Relaxed surfaces of InAs3Ba4Te (Cmmm)

Miller indices refer to the conventional cell with roughly a = 9.8 Å, b = 9.7 Å, c = 13.6 Å. A slab's termination, or an adsorbate's site, needn't be the most stable one. Unless it was free, the lattice is the bulk crystal's, which may come from another functional.

A (110) slab with O added as an adsorbate (12 As, 16 Ba, 4 In, 1 O and 4 Te atoms), relaxed in r2SCAN+rVV10 with the first 26 atoms held:
37
Lattice="6.9004 0 0 0 13.7264 0 0 0 26.7919" pbc="T T F"
Ba 4.336 0 6.739
Te 1.593 6.863 6.713
Ba 1.741 3.517 6.963
Ba 1.741 10.21 6.963
Ba 5.034 6.863 7.1
As 5.011 3.344 7.166
As 5.011 10.383 7.166
As 1.032 0 7.263
In 6.484 1.784 8.691
In 6.484 11.942 8.691
As 4.991 0 10.145
As 1.177 3.316 10.273
Ba 1.182 6.863 10.26
As 1.177 10.411 10.273
Te 4.626 6.863 10.533
Ba 4.536 3.498 10.658
Ba 4.536 10.228 10.658
Ba 1.573 0 10.751
Ba 4.301 0 13.541
Ba 1.338 3.498 13.634
Ba 1.338 10.228 13.634
Te 1.248 6.863 13.759
As 4.697 3.316 14.019
Ba 4.692 6.863 14.032
As 4.697 10.411 14.019
As 0.883 0 14.147
In 6.238 1.763 15.597
In 6.309 11.948 15.609
As 4.85 13.697 17.038
As 0.67 3.5 17.149
As 0.864 10.364 17.123
Ba 0.848 7.048 17.207
Ba 4.13 10.233 17.323
Ba 3.968 3.477 17.403
Te 4.286 6.874 17.56
Ba 1.505 0.05 17.658
O 1.843 2.464 18.129

A (110) slab with S added as an adsorbate (12 As, 16 Ba, 4 In, 1 S and 4 Te atoms), relaxed in r2SCAN+rVV10 with the first 26 atoms held:
37
Lattice="6.9004 0 0 0 13.7264 0 0 0 26.7919" pbc="T T F"
Ba 4.336 0 6.739
Te 1.593 6.863 6.713
Ba 1.741 3.517 6.963
Ba 1.741 10.21 6.963
Ba 5.034 6.863 7.1
As 5.011 3.344 7.166
As 5.011 10.383 7.166
As 1.032 0 7.263
In 6.484 1.784 8.691
In 6.484 11.942 8.691
As 4.991 0 10.145
As 1.177 3.316 10.273
Ba 1.182 6.863 10.26
As 1.177 10.411 10.273
Te 4.626 6.863 10.533
Ba 4.536 3.498 10.658
Ba 4.536 10.228 10.658
Ba 1.573 0 10.751
Ba 4.301 0 13.541
Ba 1.338 3.498 13.634
Ba 1.338 10.228 13.634
Te 1.248 6.863 13.759
As 4.697 3.316 14.019
Ba 4.692 6.863 14.032
As 4.697 10.411 14.019
As 0.883 0 14.147
In 6.231 1.759 15.592
In 6.298 11.95 15.595
As 0.681 3.618 16.989
As 4.861 13.724 17.046
As 0.871 10.403 17.133
Ba 0.848 7.054 17.249
Ba 4.141 10.251 17.347
Ba 4.059 3.536 17.46
Te 4.286 6.914 17.547
Ba 1.508 0.016 17.621
S 1.502 2.78 18.937

A (110) slab with S added as an adsorbate (12 As, 16 Ba, 4 In, 1 S and 4 Te atoms), relaxed in r2SCAN+rVV10 with the first 26 atoms held:
37
Lattice="6.9004 0 0 0 13.7264 0 0 0 26.7919" pbc="T T F"
Ba 4.336 0 6.739
Te 1.593 6.863 6.713
Ba 1.741 3.517 6.963
Ba 1.741 10.21 6.963
Ba 5.034 6.863 7.1
As 5.011 3.344 7.166
As 5.011 10.383 7.166
As 1.032 0 7.263
In 6.484 1.784 8.691
In 6.484 11.942 8.691
As 4.991 0 10.145
As 1.177 3.316 10.273
Ba 1.182 6.863 10.26
As 1.177 10.411 10.273
Te 4.626 6.863 10.533
Ba 4.536 3.498 10.658
Ba 4.536 10.228 10.658
Ba 1.573 0 10.751
Ba 4.301 0 13.541
Ba 1.338 3.498 13.634
Ba 1.338 10.228 13.634
Te 1.248 6.863 13.759
As 4.697 3.316 14.019
Ba 4.692 6.863 14.032
As 4.697 10.411 14.019
As 0.883 0 14.147
In 6.32 1.81 15.587
In 6.325 11.918 15.595
As 4.51 0.002 16.702
As 0.782 3.292 17.234
Ba 0.796 6.854 17.206
As 0.781 10.431 17.241
Ba 4.112 3.403 17.475
Ba 4.105 10.3 17.453
Te 4.228 6.856 17.563
Ba 1.352 0.008 17.931
S 4.424 0.071 18.928

A (110) slab (12 As, 16 Ba, 4 In and 4 Te atoms), relaxed in r2SCAN+rVV10 with the first 26 atoms held:
36
Lattice="6.9004 0 0 0 13.7264 0 0 0 26.7919" pbc="T T F"
Ba 4.336 0 6.739
Te 1.593 6.863 6.713
Ba 1.741 3.517 6.963
Ba 1.741 10.21 6.963
Ba 5.034 6.863 7.1
As 5.011 3.344 7.166
As 5.011 10.383 7.166
As 1.032 0 7.263
In 6.484 1.784 8.691
In 6.484 11.942 8.691
As 4.991 0 10.145
As 1.177 3.316 10.273
Ba 1.182 6.863 10.26
As 1.177 10.411 10.273
Te 4.626 6.863 10.533
Ba 4.536 3.498 10.658
Ba 4.536 10.228 10.658
Ba 1.573 0 10.751
Ba 4.301 0 13.541
Ba 1.338 3.498 13.634
Ba 1.338 10.228 13.634
Te 1.248 6.863 13.759
As 4.697 3.316 14.019
Ba 4.692 6.863 14.032
As 4.697 10.411 14.019
As 0.883 0 14.147
In 6.289 1.786 15.601
In 6.289 11.941 15.602
As 4.845 0.002 17.035
As 0.867 3.346 17.125
As 0.865 10.384 17.128
Ba 0.842 6.852 17.19
Ba 4.127 3.51 17.331
Ba 4.132 10.204 17.33
Ba 1.541 13.724 17.549
Te 4.284 6.857 17.586
